Relaxed point defects in RuS4BiCu (P21)

Each is one defect in a periodic cell, named by the atoms that it adds and removes. Nearby atoms may have rearranged, and its site needn't be the most stable one. Unless it was free, the lattice is the bulk crystal's, which may come from another functional.

Ru in place of one S atom (Bi8Cu8Ru9S31, charge +1, atomic moments summing to 0.8 μB), loosely relaxed in r2SCAN:
56
Lattice="4.1424 -5.6936 8.93 -4.1424 -5.6936 -8.93 11.3195 0 1.73" pbc="T T T"
Ru 0.055 -5.697 -8.28
S -0.696 -5.437 -5.966
S 5.105 -5.241 -5.159
Bi 2.517 -5.529 -4.813
Bi 8.029 -5.766 -3.98
Bi -0.915 -8.449 -3.371
Bi -0.917 -2.718 -3.31
S -0.669 -5.937 -2.646
Bi 4.619 -8.377 -2.426
Bi 4.744 -2.828 -2.326
S 2.012 -8.17 -2.198
S 2.162 -2.844 -2.036
S 4.808 -5.912 -1.602
S 7.759 -8.227 -1.33
Cu 1.056 -6.302 -1.316
Cu 7.012 -6.161 -1.301
S 7.793 -2.605 -1.302
S 2.183 -10.74 -0.276
Ru 1.429 -8.555 0.075
S 4.96 -9.194 0.235
S 4.946 -3.511 0.334
Ru 1.37 -2.814 0.32
S 1.85 -5.196 0.399
S 0.657 -0.617 0.516
S 7.797 -10.707 0.613
S 7.8 -4.979 0.614
Ru 4.173 -5.709 0.78
S 10.653 -9.182 1.019
Ru 7.077 -8.5 0.974
S 3.466 -7.895 1.055
S 10.66 -3.44 1.08
Ru 7.09 -2.828 1.091
S 3.47 -2.186 1.144
Ru 9.88 -5.626 1.27
Ru 9.875 -11.333 1.444
S 6.307 -6.339 1.409
S 6.313 -0.629 1.498
S 9.137 -7.806 1.753
S 9.146 -2.135 1.892
Cu 4.11 -9.011 2.989
Cu 4.311 -3.298 3.026
S 3.749 -5.481 3.124
S 6.321 -8.79 3.291
Ru 11.491 -6.548 3.321
S 6.523 -3.177 3.414
S 9.483 -5.322 3.612
Cu 9.844 -8.738 3.72
Cu 9.799 -3.092 3.905
S 12.029 -8.618 4.052
Bi 6.722 -5.717 4.11
S 11.968 -2.797 4.344
Bi 12.459 -5.323 5.384
S 3.506 -5.94 6.388
Cu 5.657 -6.412 6.754
S 9.087 -5.999 7.265
Cu 11.274 -6.176 7.661

Ru in place of one S atom (Bi8Cu8Ru9S31, charge -1, atomic moments summing to 0.9 μB), loosely relaxed in r2SCAN:
56
Lattice="4.1424 -5.6936 8.93 -4.1424 -5.6936 -8.93 11.3195 0 1.73" pbc="T T T"
S -0.702 -5.441 -5.971
S 5.093 -5.236 -5.163
Bi 2.502 -5.557 -4.787
Bi 8.006 -5.677 -3.991
Bi -0.942 -8.398 -3.362
Bi -0.94 -2.754 -3.291
S -0.677 -5.907 -2.638
Bi 4.602 -8.401 -2.433
Bi 4.746 -2.835 -2.341
S 2.005 -8.194 -2.216
S 2.164 -2.826 -2.038
S 4.814 -5.924 -1.631
Cu 7.045 -6.083 -1.373
S 7.739 -8.194 -1.303
Cu 1.041 -6.357 -1.309
S 7.773 -2.577 -1.276
S 2.185 -10.759 -0.296
Ru 1.438 -8.593 0.082
S 4.961 -9.199 0.245
S 1.876 -5.172 0.333
S 4.948 -3.523 0.333
Ru 1.378 -2.819 0.319
S 0.66 -0.637 0.503
S 7.801 -10.704 0.619
S 7.78 -4.996 0.58
Ru 4.204 -0.02 0.646
Ru 4.19 -5.704 0.767
S 10.668 -9.196 1.038
Ru 7.068 -8.51 0.996
S 3.449 -7.887 1.056
S 10.655 -3.468 1.117
Ru 7.072 -2.828 1.088
S 3.468 -2.186 1.136
Ru 9.839 -5.624 1.33
S 6.299 -6.338 1.419
S 6.308 -0.632 1.5
S 9.129 -7.8 1.769
S 9.131 -2.145 1.911
Cu 4.089 -8.998 3.003
Cu 4.291 -3.244 3.049
S 3.755 -5.443 3.104
S 6.308 -8.808 3.315
Ru 11.571 -6.558 3.263
S 6.507 -3.171 3.418
Cu 9.857 -8.733 3.718
S 9.503 -5.354 3.653
Cu 9.813 -3.109 3.93
S 12.042 -8.674 4.064
Bi 6.745 -5.7 4.127
S 11.99 -2.808 4.357
Bi 12.455 -5.324 5.329
S 3.5 -5.972 6.383
Cu 5.669 -6.388 6.74
S 9.116 -6.012 7.275
Cu 11.326 -6.113 7.625
Ru 14.016 -5.656 10.376

Ru in place of one S atom (Bi8Cu8Ru9S31, charge -3, atomic moments summing to 0.9 μB), loosely relaxed in r2SCAN:
56
Lattice="4.1424 -5.6936 8.93 -4.1424 -5.6936 -8.93 11.3195 0 1.73" pbc="T T T"
S -0.731 -5.368 -6.03
S 5.077 -5.136 -5.239
Bi 2.531 -5.865 -4.788
Bi 7.964 -5.587 -4.033
Bi -0.942 -8.375 -3.431
Bi -0.892 -2.716 -3.333
S -0.663 -5.881 -2.706
Bi 4.627 -8.369 -2.462
Bi 4.881 -2.893 -2.369
S 2.028 -8.134 -2.267
S 2.245 -2.894 -2.081
S 4.848 -5.917 -1.589
S 7.73 -8.121 -1.356
Cu 7.076 -5.992 -1.369
Cu 1.037 -6.336 -1.337
S 7.823 -2.605 -1.31
S 2.187 -10.746 -0.353
Ru 1.408 -8.582 0.018
S 4.96 -9.179 0.189
S 1.924 -5.134 0.278
Ru 1.399 -2.792 0.281
S 7.808 -10.686 0.543
S 4.952 -3.52 0.459
S 0.66 -0.614 0.463
S 7.746 -4.972 0.627
Ru 4.19 -5.707 0.817
Ru 7.058 -8.502 0.917
S 10.672 -9.174 0.976
S 3.411 -7.859 1.007
S 10.685 -3.447 1.053
Ru 7.096 -2.756 1.127
S 3.471 -2.155 1.176
Ru 9.867 -5.597 1.254
S 6.318 -0.594 1.431
S 6.344 -6.335 1.54
S 9.13 -7.777 1.706
S 9.152 -2.093 1.869
Cu 4.008 -8.924 2.947
S 3.713 -5.438 3.12
Cu 4.462 -3.342 3.081
S 6.226 -8.897 3.204
Ru 11.615 -6.474 3.196
S 6.601 -2.934 3.466
S 9.647 -5.231 3.57
S 11.899 -8.617 3.938
Cu 9.574 -8.48 3.859
Cu 9.818 -2.988 3.893
S 12.007 -2.761 4.32
Bi 7.389 -6.693 4.459
Bi 12.453 -5.261 5.308
S 3.535 -5.952 6.358
Cu 5.679 -6.484 6.729
S 9.145 -6.024 7.233
Cu 11.367 -6.141 7.562
Ru 8.352 -5.687 9.515
Ru 14.028 -5.627 10.324

S in place of one Bi atom (Bi7Cu8Ru8S33, charge +1), loosely relaxed in r2SCAN:
56
Lattice="4.1424 -5.6936 8.93 -4.1424 -5.6936 -8.93 11.3195 0 1.73" pbc="T T T"
Ru 5.735 -5.669 -7.376
S -0.626 -5.44 -5.927
S 5.025 -5.434 -5.054
Bi 2.435 -5.586 -4.801
Bi 8.103 -5.514 -3.922
Bi -0.987 -8.492 -3.258
Bi -0.981 -2.679 -3.288
S -0.771 -5.958 -2.569
Bi 4.798 -8.45 -2.377
Bi 4.783 -2.668 -2.402
S 2.181 -8.367 -2.156
S 2.168 -2.549 -2.158
Cu 1.4 -6.274 -2.089
S 4.995 -5.946 -1.618
S 7.762 -8.259 -1.262
Cu 7.206 -6.091 -1.281
S 7.771 -2.509 -1.247
S 2.192 -4.994 -0.281
S 2.157 -10.719 -0.172
Ru 1.423 -8.5 0.211
Ru 1.447 -2.837 0.178
S 4.991 -9.154 0.295
S 0.666 -6.378 0.329
S 5.009 -3.462 0.255
Ru 4.182 -5.638 0.647
S 0.649 -0.651 0.626
Ru 4.228 -11.338 0.668
S 7.819 -10.701 0.664
S 7.818 -5.011 0.682
S 3.51 -2.151 1.05
S 10.632 -9.187 1.144
Ru 7.091 -8.497 1.097
S 3.486 -7.841 1.09
S 10.662 -3.474 1.09
Ru 7.109 -2.819 1.092
S 6.297 -6.323 1.483
Ru 9.91 -5.686 1.526
S 6.322 -0.631 1.47
S 9.15 -7.874 1.964
S 9.172 -2.178 1.967
S 3.286 -5.314 2.908
Cu 4.147 -8.992 3.03
Cu 4.159 -3.269 3.01
S 6.34 -8.784 3.386
S 6.336 -3.109 3.377
Cu 9.805 -8.98 3.932
S 9.181 -5.495 3.886
Cu 9.844 -3.39 3.852
Bi 6.615 -5.596 4.129
S 12.059 -3.282 4.148
S 12.001 -8.76 4.242
S 12.528 -5.231 4.712
S 3.468 -5.91 6.444
Cu 5.663 -6.124 6.795
S 9.14 -5.877 7.302
Cu 11.338 -6.045 7.64

S in place of one Bi atom (Bi7Cu8Ru8S33, charge -1), loosely relaxed in r2SCAN:
56
Lattice="4.1424 -5.6936 8.93 -4.1424 -5.6936 -8.93 11.3195 0 1.73" pbc="T T T"
Ru 5.738 -5.695 -7.397
S -0.626 -5.44 -5.967
S 5.016 -5.414 -5.071
Bi 2.426 -5.614 -4.812
Bi 8.093 -5.542 -3.94
Bi -1.027 -8.459 -3.262
Bi -1.009 -2.724 -3.269
S -0.737 -5.961 -2.549
Bi 4.753 -8.446 -2.37
Bi 4.803 -2.676 -2.382
S 2.142 -8.338 -2.171
Cu 1.452 -6.226 -2.179
S 2.183 -2.588 -2.089
S 4.918 -5.942 -1.596
Cu 7.121 -6.043 -1.281
S 7.721 -8.194 -1.217
S 7.744 -2.392 -1.241
S 2.096 -5.086 -0.257
S 2.16 -10.744 -0.204
Ru 1.411 -8.565 0.15
Ru 1.409 -2.884 0.244
S 4.967 -9.166 0.306
S 4.97 -3.487 0.283
Ru 4.234 -11.368 0.636
S 7.824 -10.696 0.624
S 0.62 -6.374 0.568
S 0.649 -0.686 0.628
Ru 4.131 -5.673 0.709
S 7.786 -4.991 0.652
S 10.635 -9.21 1.116
Ru 7.056 -8.501 1.107
S 3.42 -7.865 1.099
S 10.637 -3.519 1.131
Ru 7.081 -2.796 1.074
S 3.488 -2.171 1.073
S 6.334 -0.613 1.425
S 6.26 -6.315 1.509
Ru 9.841 -5.682 1.463
S 9.134 -7.87 1.929
S 9.148 -2.188 1.97
Cu 4.126 -8.972 3.043
S 3.346 -5.284 3.013
Cu 4.181 -3.222 3.052
S 6.325 -8.797 3.41
S 6.365 -3.077 3.371
S 9.196 -5.499 3.848
Cu 9.771 -8.945 3.91
Cu 9.882 -3.387 3.893
Bi 6.646 -5.564 4.148
S 11.98 -8.808 4.201
S 12.066 -3.196 4.299
S 12.567 -5.116 5.14
S 3.489 -5.964 6.446
Cu 5.688 -6.153 6.785
Cu 11.572 -5.819 7.205
S 9.222 -5.874 7.282

S in place of one Bi atom (Bi7Cu8Ru8S33, charge -3), loosely relaxed in r2SCAN:
56
Lattice="4.1424 -5.6936 8.93 -4.1424 -5.6936 -8.93 11.3195 0 1.73" pbc="T T T"
S -0.663 -5.554 -5.941
S 5.012 -5.419 -5.098
Bi 2.428 -5.647 -4.805
Bi 8.018 -5.878 -3.98
Bi -0.995 -8.437 -3.25
S -0.712 -5.954 -2.502
Bi 4.753 -8.467 -2.401
Bi 4.832 -2.653 -2.43
S 2.222 -2.648 -2.166
S 2.135 -8.251 -2.149
Cu 1.478 -6.129 -2.11
S 4.932 -5.947 -1.618
Cu 7.156 -6.035 -1.327
S 7.739 -8.204 -1.234
S 7.627 -2.444 -1.199
S 2.182 -10.702 -0.248
S 2.071 -5.042 -0.155
Ru 1.401 -8.517 0.186
Ru 1.41 -2.786 0.197
S 4.965 -9.161 0.31
S 4.971 -3.499 0.269
S 0.671 -0.635 0.514
Ru 4.238 -11.364 0.637
S 7.824 -10.697 0.593
S 0.6 -6.318 0.689
Ru 4.175 -5.68 0.72
S 7.796 -4.998 0.652
S 10.62 -3.447 1.036
S 3.469 -2.155 1.014
S 10.635 -9.166 1.139
Ru 7.064 -8.501 1.085
S 3.416 -7.855 1.126
Ru 7.045 -2.812 1.073
S 6.322 -0.624 1.418
Ru 9.889 -11.346 1.484
S 6.275 -6.329 1.473
Ru 9.835 -5.661 1.503
S 9.124 -7.832 1.946
S 9.157 -2.185 1.941
Cu 4.156 -9.136 2.945
S 3.588 -5.228 3.017
Cu 4.047 -3.006 3.078
S 6.325 -8.832 3.372
S 6.286 -3.06 3.376
S 1.793 -6.204 3.706
S 9.14 -5.406 3.849
Cu 9.757 -8.946 3.899
Cu 9.92 -3.342 3.929
Bi 6.561 -5.559 4.144
S 11.956 -9.009 4.18
S 12.063 -2.953 4.256
Bi 2.924 -8.063 5.27
S 3.594 -5.844 6.475
Cu 5.769 -6.217 6.768
S 9.203 -5.842 7.274
Cu 11.589 -5.844 7.284

S in place of one Bi atom (Bi7Cu8Ru8S33, charge -5), loosely relaxed in r2SCAN:
56
Lattice="4.1424 -5.6936 8.93 -4.1424 -5.6936 -8.93 11.3195 0 1.73" pbc="T T T"
Ru 0.078 -5.685 -8.27
S -0.572 -5.457 -5.952
S 5.032 -5.428 -5.127
Bi 2.445 -5.633 -4.77
Bi 8.092 -5.726 -3.976
Bi -1.704 -3.767 -3.673
S -0.624 -6.038 -2.46
Bi 4.887 -8.37 -2.376
Bi 4.867 -2.639 -2.386
S 2.26 -8.236 -2.082
Cu 1.558 -6.133 -2.117
S 2.197 -2.613 -2.05
S 5.088 -5.837 -1.64
Cu 7.435 -5.646 -1.415
S 7.657 -7.958 -1.156
S 7.528 -2.225 -1.179
S 2.15 -10.727 -0.261
S 2.168 -5.082 -0.115
Ru 1.445 -8.53 0.217
Ru 1.422 -2.892 0.244
S 4.995 -9.176 0.333
S 5.001 -3.491 0.344
S 0.638 -0.686 0.457
S 7.808 -10.666 0.597
S 0.678 -6.344 0.744
Ru 4.33 -5.692 0.711
S 7.865 -4.957 0.711
S 10.64 -3.511 1.031
S 10.649 -9.167 1.065
Ru 7.084 -8.489 1.09
S 3.483 -7.861 1.132
Ru 7.054 -2.766 1.099
S 3.449 -2.188 1.116
S 6.308 -0.597 1.44
S 6.389 -6.334 1.455
Ru 9.916 -5.685 1.545
S 9.199 -7.877 1.947
S 9.194 -2.172 1.88
S 3.97 -5.419 3.039
Cu 4.158 -8.96 3.098
Cu 4.276 -3.177 3.053
S 6.368 -8.783 3.42
S 6.482 -2.948 3.484
S 9.113 -5.456 3.848
Cu 9.757 -8.944 3.943
Cu 9.683 -3.318 3.853
S 11.988 -8.917 4.219
Bi 6.441 -5.542 4.184
S 11.857 -3.13 4.291
Bi 2.83 -3.441 5.334
S 12.401 -4.827 5.507
S 3.379 -5.91 6.328
Cu 5.558 -6.217 6.695
S 9.043 -5.83 7.288
Cu 11.304 -5.674 7.262
Ru 14.015 -5.66 10.348

S in place of one Bi atom (Bi7Cu8Ru8S33, charge -2, atomic moments summing to 0.9 μB), loosely relaxed in r2SCAN:
56
Lattice="4.1424 -5.6936 8.93 -4.1424 -5.6936 -8.93 11.3195 0 1.73" pbc="T T T"
S -0.661 -5.572 -5.941
S 5.018 -5.437 -5.09
Bi 2.433 -5.628 -4.805
Bi 8.021 -5.904 -3.98
Bi -0.965 -8.421 -3.236
S -0.711 -5.938 -2.488
Bi 4.751 -8.46 -2.394
Bi 4.839 -2.655 -2.436
S 2.226 -2.649 -2.173
S 2.137 -8.227 -2.133
Cu 1.486 -6.104 -2.117
S 4.932 -5.944 -1.611
Cu 7.144 -6.08 -1.302
S 7.759 -8.231 -1.242
S 7.622 -2.424 -1.2
S 2.179 -10.704 -0.249
S 2.081 -5.033 -0.141
Ru 1.407 -8.519 0.204
Ru 1.408 -2.787 0.185
S 4.965 -9.158 0.304
S 4.971 -3.49 0.258
S 0.666 -0.631 0.51
Ru 4.245 -11.368 0.628
S 7.82 -10.692 0.605
S 0.612 -6.335 0.653
Ru 4.173 -5.671 0.715
S 7.802 -4.998 0.654
S 10.619 -3.447 1.033
S 3.472 -2.157 1.002
S 10.633 -9.163 1.148
Ru 7.063 -8.496 1.086
S 3.433 -7.853 1.128
Ru 7.05 -2.808 1.069
S 6.324 -0.622 1.423
Ru 9.882 -11.341 1.487
S 6.283 -6.321 1.474
Ru 9.851 -5.67 1.534
S 9.16 -2.18 1.93
S 9.125 -7.843 1.964
Cu 4.156 -9.148 2.948
S 3.568 -5.209 3.016
Cu 4.044 -2.987 3.077
S 6.324 -8.825 3.367
S 6.281 -3.06 3.372
S 1.754 -6.19 3.687
Cu 9.787 -8.975 3.899
S 9.122 -5.406 3.863
Cu 9.924 -3.357 3.91
Bi 6.538 -5.554 4.142
S 11.982 -9.011 4.188
S 12.061 -2.955 4.241
Bi 2.917 -8.076 5.263
S 3.557 -5.838 6.465
Cu 5.713 -6.245 6.778
S 9.219 -5.844 7.284
Cu 11.585 -5.831 7.259

S in place of one Bi atom (Bi7Cu8Ru8S33, charge -4, atomic moments summing to 0.8 μB), loosely relaxed in r2SCAN:
56
Lattice="4.1424 -5.6936 8.93 -4.1424 -5.6936 -8.93 11.3195 0 1.73" pbc="T T T"
Ru 0.077 -5.685 -8.266
S -0.593 -5.478 -5.942
S 5.044 -5.413 -5.126
Bi 2.461 -5.638 -4.775
Bi 8.076 -5.677 -3.975
Bi -1.598 -3.709 -3.605
S -0.633 -6.023 -2.466
Bi 4.875 -8.377 -2.374
Bi 4.84 -2.646 -2.387
S 2.241 -8.236 -2.09
Cu 1.555 -6.129 -2.109
S 2.18 -2.604 -2.041
S 5.072 -5.843 -1.649
Cu 7.409 -5.662 -1.412
S 7.656 -7.971 -1.164
S 7.526 -2.252 -1.193
S 2.153 -10.724 -0.237
S 2.161 -5.074 -0.112
Ru 1.454 -8.528 0.213
S 4.994 -9.175 0.327
S 4.996 -3.487 0.333
Ru 1.409 -2.88 0.256
S 0.638 -0.686 0.484
S 7.814 -10.674 0.595
S 0.672 -6.341 0.734
Ru 4.325 -5.686 0.706
S 7.864 -4.956 0.703
S 10.636 -3.504 1.038
S 10.657 -9.166 1.064
Ru 7.084 -8.495 1.084
S 3.489 -7.858 1.13
Ru 7.056 -2.766 1.084
S 3.456 -2.189 1.12
S 6.386 -6.339 1.444
S 6.314 -0.6 1.437
Ru 9.914 -5.683 1.518
S 9.201 -7.882 1.936
S 9.189 -2.173 1.882
S 3.966 -5.428 3.037
Cu 4.286 -3.192 3.048
Cu 4.161 -8.996 3.088
S 6.367 -8.796 3.415
S 6.488 -2.954 3.476
S 9.11 -5.47 3.836
Cu 9.764 -8.925 3.943
Cu 9.674 -3.328 3.854
S 11.992 -8.882 4.224
Bi 6.439 -5.54 4.175
S 11.846 -3.114 4.308
Bi 2.828 -3.461 5.333
S 12.393 -4.818 5.489
S 3.385 -5.921 6.336
Cu 5.568 -6.199 6.704
S 9.05 -5.837 7.293
Cu 11.318 -5.704 7.255
Ru 14.029 -5.665 10.371

S in place of one Cu atom (Bi8Cu7Ru8S33, charge +1), loosely relaxed in r2SCAN:
56
Lattice="4.1424 -5.6936 8.93 -4.1424 -5.6936 -8.93 11.3195 0 1.73" pbc="T T T"
S -0.588 -4.964 -6.084
S 5.144 -5.504 -5.082
Bi 2.521 -5.609 -4.778
Bi 7.956 -5.508 -3.973
Bi -0.974 -8.43 -3.308
Bi -0.903 -2.794 -3.106
S -0.67 -5.935 -2.552
Bi 4.777 -8.423 -2.42
Bi 4.74 -2.748 -2.34
S 2.153 -8.277 -2.183
Cu 1.531 -6.129 -2.172
S 2.148 -2.585 -2.09
S 4.964 -5.901 -1.661
S 7.746 -8.237 -1.271
Cu 7.155 -6.076 -1.294
S 7.802 -2.596 -1.252
S 2.17 -10.704 -0.238
S 2.162 -5.006 -0.203
Ru 1.41 -8.512 0.142
S 5.046 -9.181 0.287
S 4.99 -3.471 0.344
Ru 1.444 -2.806 0.264
S 0.654 -6.319 0.571
S 0.684 -0.637 0.59
Ru 4.239 -11.296 0.653
S 7.851 -10.718 0.65
Ru 4.203 -5.703 0.671
S 7.814 -5.008 0.667
S 3.431 -7.82 0.847
S 10.659 -9.201 1.054
Ru 7.119 -8.512 1.083
Ru 7.085 -2.816 1.1
S 10.662 -3.488 1.225
S 3.482 -2.128 1.152
S 6.328 -6.355 1.492
Ru 9.893 -5.666 1.495
S 6.339 -0.616 1.476
S 9.208 -7.834 1.808
S 9.156 -2.169 1.985
S 3.516 -5.439 2.98
S 3.672 -8.6 3.059
Cu 4.155 -3.286 3.069
S 6.359 -3.099 3.4
S 6.895 -8.777 3.534
S 9.211 -5.413 3.825
Cu 9.331 -8.862 3.878
Cu 9.817 -3.25 3.963
S 11.715 -8.791 4.117
Bi 6.623 -5.609 4.141
S 12.026 -3.099 4.289
Bi 12.231 -5.621 4.98
S 3.471 -5.948 6.394
Cu 5.672 -6.136 6.759
S 9.116 -5.916 7.276
Cu 11.305 -6.155 7.645
Ru 14.053 -5.687 10.431

S in place of one Cu atom (Bi8Cu7Ru8S33, charge +3), loosely relaxed in r2SCAN:
56
Lattice="4.1424 -5.6936 8.93 -4.1424 -5.6936 -8.93 11.3195 0 1.73" pbc="T T T"
S -0.478 -5.246 -6.1
S 5.049 -5.347 -5.083
Bi 2.483 -5.87 -4.786
Bi 8.023 -5.54 -3.936
Bi -0.953 -8.434 -3.248
Bi -0.965 -2.773 -3.019
Bi 4.793 -8.385 -2.461
S -0.677 -5.939 -2.502
Bi 4.73 -2.735 -2.377
S 2.147 -8.29 -2.202
Cu 1.519 -6.153 -2.146
S 2.133 -2.584 -2.128
S 5.002 -5.865 -1.68
S 7.782 -8.235 -1.258
Cu 7.19 -6.081 -1.295
S 7.752 -2.581 -1.248
S 2.169 -10.699 -0.233
S 2.15 -4.998 -0.202
S 5.031 -9.192 0.183
Ru 1.469 -8.492 0.204
Ru 1.434 -2.799 0.242
S 4.997 -3.455 0.285
Ru 4.234 -11.332 0.599
S 7.835 -10.716 0.632
S 0.663 -6.303 0.618
S 0.673 -0.613 0.607
S 3.485 -7.782 0.728
Ru 4.216 -5.7 0.66
S 7.819 -5.018 0.686
S 10.626 -9.169 1.132
Ru 7.046 -8.527 1.064
Ru 7.083 -2.82 1.078
S 3.489 -2.144 1.095
S 10.646 -3.488 1.264
S 6.345 -0.638 1.415
Ru 9.89 -11.349 1.532
S 6.329 -6.325 1.494
Ru 9.875 -5.671 1.551
S 9.142 -7.851 1.949
S 9.134 -2.147 2.003
S 3.551 -5.445 2.973
Cu 4.129 -3.287 3.029
S 4.119 -8.921 3.193
S 6.229 -8.917 3.233
S 6.329 -3.03 3.37
Cu 9.796 -8.881 3.916
S 9.198 -5.428 3.868
Cu 9.833 -3.284 3.941
S 12.024 -8.755 4.217
Bi 6.608 -5.518 4.171
S 12.039 -3.065 4.272
Bi 12.275 -5.575 5.005
S 3.472 -5.923 6.437
Cu 5.675 -6.134 6.778
S 9.11 -5.916 7.22
Cu 11.3 -6.128 7.609

S in place of one Cu atom (Bi8Cu7Ru8S33, charge -1), loosely relaxed in r2SCAN:
56
Lattice="4.1424 -5.6936 8.93 -4.1424 -5.6936 -8.93 11.3195 0 1.73" pbc="T T T"
Ru 0.037 -5.67 -8.254
S -0.772 -5.709 -5.935
S 1.006 -3.842 -5.232
S 5.01 -5.384 -5.115
Bi 2.444 -6.048 -4.723
Bi 7.999 -5.619 -3.969
Bi -0.966 -8.423 -3.281
Bi -0.973 -2.748 -3.256
S -0.688 -5.919 -2.525
Bi 4.75 -2.659 -2.417
Bi 4.796 -8.505 -2.321
S 2.177 -8.358 -2.148
Cu 1.477 -6.26 -2.104
S 2.143 -2.512 -2.14
S 4.939 -5.945 -1.696
S 7.742 -8.262 -1.283
Cu 7.151 -6.101 -1.342
S 7.723 -2.478 -1.314
S 2.144 -10.696 -0.197
S 2.148 -4.989 -0.249
Ru 1.414 -8.499 0.186
S 4.977 -3.456 0.204
Ru 1.398 -2.797 0.17
S 4.948 -9.135 0.422
S 0.649 -6.305 0.563
Ru 4.207 -5.623 0.593
S 7.822 -4.963 0.584
S 0.619 -0.628 0.569
S 7.795 -10.649 0.69
Ru 7.063 -2.767 1.009
S 3.467 -2.169 1.015
S 10.669 -9.168 1.101
Ru 7.119 -8.412 1.107
S 3.466 -7.807 1.1
S 10.624 -3.441 1.112
S 6.311 -6.249 1.386
S 6.287 -0.622 1.45
Ru 9.858 -11.338 1.505
Ru 9.88 -5.628 1.484
S 9.201 -7.797 1.869
S 9.11 -2.131 1.924
S 3.53 -5.304 2.931
Cu 4.051 -3.106 3.05
S 6.296 -3.097 3.284
S 6.881 -8.428 3.459
S 9.145 -5.389 3.827
Cu 9.712 -8.881 3.915
Cu 9.728 -3.23 3.918
Bi 6.548 -5.679 4.124
S 11.958 -8.79 4.201
S 11.948 -3.093 4.205
Bi 12.267 -5.581 4.959
S 3.422 -5.903 6.389
Cu 5.631 -6.074 6.753
S 9.105 -5.84 7.305
Cu 11.32 -5.996 7.626

S in place of one Cu atom (Bi8Cu7Ru8S33, charge -3), loosely relaxed in r2SCAN:
56
Lattice="4.1424 -5.6936 8.93 -4.1424 -5.6936 -8.93 11.3195 0 1.73" pbc="T T T"
Ru 0.045 -5.7 -8.195
S -0.808 -5.979 -5.883
S 5.257 -5.178 -5.191
S 1.036 -4.017 -5.032
Bi 3.187 -6.693 -4.414
Bi 7.887 -5.698 -3.98
Bi -0.949 -2.802 -3.352
Bi -0.946 -8.445 -3.239
S -0.72 -5.933 -2.541
Bi 4.763 -2.584 -2.458
Bi 4.805 -8.6 -2.256
Cu 1.483 -6.179 -2.262
S 2.142 -2.448 -2.17
S 2.141 -8.346 -2.105
S 4.924 -6.001 -1.732
Cu 7.148 -6.171 -1.383
S 7.748 -8.336 -1.252
S 7.688 -2.431 -1.344
S 2.123 -5.016 -0.32
S 2.181 -10.696 -0.179
S 4.984 -3.484 0.123
Ru 1.382 -2.822 0.103
Ru 1.416 -8.508 0.24
Ru 4.189 -5.619 0.546
S 7.796 -5.003 0.546
S 0.636 -0.657 0.501
S 4.932 -9.156 0.594
S 0.63 -6.316 0.551
S 7.765 -10.684 0.73
Ru 7.038 -2.806 0.95
S 3.476 -2.184 0.874
S 10.686 -9.18 1.133
S 10.617 -3.461 1.053
Ru 7.099 -8.44 1.192
S 3.445 -7.777 1.189
S 6.285 -6.284 1.39
Ru 9.901 -11.35 1.468
Ru 9.863 -5.633 1.459
S 6.327 -0.644 1.579
S 9.181 -7.793 1.913
S 9.102 -2.134 1.856
S 3.498 -5.053 2.841
Cu 3.806 -2.684 3.052
S 6.103 -3.137 3.177
S 6.792 -8.534 3.516
S 9.105 -5.235 3.76
Cu 9.836 -8.659 3.959
Cu 9.441 -2.936 4.003
Bi 6.532 -5.671 4.12
S 11.786 -3.069 4.123
S 12.075 -8.784 4.289
Bi 12.269 -5.533 4.954
S 3.418 -5.892 6.306
Cu 5.64 -5.992 6.72
S 9.144 -5.824 7.375
Cu 11.383 -5.915 7.594

S in place of one Cu atom (Bi8Cu7Ru8S33, charge +2, atomic moments summing to 0.8 μB), loosely relaxed in r2SCAN:
56
Lattice="4.1424 -5.6936 8.93 -4.1424 -5.6936 -8.93 11.3195 0 1.73" pbc="T T T"
S -0.446 -5.334 -6.07
S 5.104 -5.344 -5.077
Bi 2.541 -5.909 -4.769
Bi 8.018 -5.537 -3.936
Bi -0.966 -8.431 -3.252
Bi -0.995 -2.741 -3.019
S -0.699 -5.927 -2.509
Bi 4.792 -8.411 -2.438
Bi 4.731 -2.707 -2.386
S 2.14 -8.288 -2.208
Cu 1.498 -6.153 -2.158
S 2.13 -2.588 -2.144
S 4.996 -5.874 -1.697
S 7.77 -8.22 -1.255
Cu 7.188 -6.054 -1.303
S 7.717 -2.564 -1.258
S 2.167 -10.699 -0.236
S 2.15 -4.988 -0.225
S 5 -9.17 0.22
Ru 1.45 -8.496 0.168
Ru 1.427 -2.796 0.236
S 4.995 -3.448 0.278
Ru 4.229 -11.335 0.611
S 7.835 -10.712 0.627
S 0.663 -6.307 0.597
Ru 4.222 -5.656 0.621
S 0.672 -0.615 0.595
S 7.818 -5.014 0.691
S 3.477 -7.772 0.77
S 10.629 -9.164 1.132
Ru 7.048 -8.525 1.077
Ru 7.078 -2.814 1.073
S 3.482 -2.141 1.082
S 10.635 -3.485 1.257
S 6.345 -0.637 1.41
Ru 9.889 -11.341 1.535
S 6.312 -6.326 1.482
Ru 9.872 -5.671 1.555
S 9.14 -7.855 1.954
S 9.128 -2.14 2.005
S 3.548 -5.433 2.955
Cu 4.097 -3.261 3.039
S 4.248 -9.06 3.308
S 6.331 -8.978 3.253
S 6.313 -3.042 3.357
Cu 9.813 -8.861 3.936
S 9.184 -5.429 3.869
Cu 9.823 -3.282 3.948
S 12.047 -8.757 4.218
Bi 6.591 -5.529 4.164
S 12.031 -3.074 4.267
Bi 12.287 -5.585 4.991
S 3.46 -5.883 6.425
Cu 5.662 -6.142 6.767
S 9.094 -5.886 7.222
Cu 11.288 -6.099 7.595
